Relaxed point defects in Ba2NiUO6 (Fm-3m)

Each is one defect in a periodic cell, named by the atoms that it adds and removes. Nearby atoms may have rearranged, and its site needn't be the most stable one. Unless it was free, the lattice is the bulk crystal's, which may come from another functional.

One interstitial Si atom (Ba16Ni8O48SiU8, net moment 18 μB), relaxed in r2SCAN+U with the lattice free:
81
Lattice="-8.4488 -0.0888 8.4518 -8.368 8.3876 -0.0083 -8.3872 -0.0108 -8.3905" pbc="T T T"
Ba -10.469 2.162 -6.311
O -12.478 4.264 -6.318
Ba -14.51 6.215 -6.281
O -8.202 0.493 -6.216
O -16.807 6.325 -4.451
O -10.459 -0.003 -4.316
O -12.567 2.124 -4.277
O -14.606 4.236 -4.28
Ni -12.607 -0.038 -4.171
Ni -16.78 4.159 -4.201
U -12.509 4.216 -4.239
O -10.444 4.17 -4.189
O -12.495 6.291 -4.205
U -8.389 0 -4.142
O -14.684 8.33 -4.067
O -8.365 2.059 -3.944
Ba -14.528 2.241 -2.278
O -12.472 0.018 -2.115
O -4.068 0.002 -2.054
Ba -10.5 2.053 -2.069
Ba -6.28 2.068 -2.069
O -12.561 4.17 -2.149
O -16.724 4.323 -2.142
O -8.33 4.262 -2.06
Ba -14.685 6.268 -2.067
Ba -10.46 6.265 -2.135
O -16.865 8.19 -2.092
Ba -18.889 6.251 -2.041
Si -16.462 0.375 -0.518
O -14.886 0.175 -0.307
O -16.925 1.891 -0.306
O -6.274 0.065 -0.099
O -8.475 2.057 -0.101
O -18.904 4.186 -0.051
U -12.587 -0.041 -0.009
O -12.513 2.072 0.033
O -14.678 4.043 0.001
Ni -20.992 4.113 0.037
Ni -12.602 4.139 -0.003
U -8.382 4.12 0.013
U -16.786 4.181 -0.023
O -10.467 4.256 -0.014
O -21.138 6.225 -0.048
O -8.21 6.212 0.036
O -12.702 6.254 -0.009
Ni -16.782 8.328 0.016
U -12.579 8.333 0.021
O -4.061 2.029 0.059
O -6.294 4.041 0.071
O -16.694 6.28 0.126
O -18.849 8.254 0.112
O -10.496 8.124 0.179
Ni -8.821 7.692 0.971
O -8.3 0.063 2.069
Ba -10.494 1.987 2.087
Ba -6.299 2.038 2.11
Ba -14.627 2.12 2.146
O -16.822 3.966 2.108
O -8.458 4.047 2.085
Ba -14.754 6.247 2.109
Ba -18.845 6.256 2.095
O -21.156 8.293 2.102
O -12.699 8.279 2.098
O -12.612 4.148 2.165
Ba -10.737 6.049 2.267
O -10.531 -0.004 4.135
Ni -12.621 -0.086 4.222
U -8.407 -0.029 4.172
O -12.678 2.024 4.227
Ni -16.812 4.113 4.235
O -14.721 4.127 4.221
O -16.81 6.225 4.158
O -6.298 -0.042 4.335
O -8.358 2.087 4.321
U -12.654 4.1 4.262
O -10.566 4.107 4.266
O -12.603 6.19 4.282
Ba -10.62 2.069 6.24
O -12.697 4.045 6.336
Ba -14.698 6.165 6.276
O -16.949 8.21 6.454
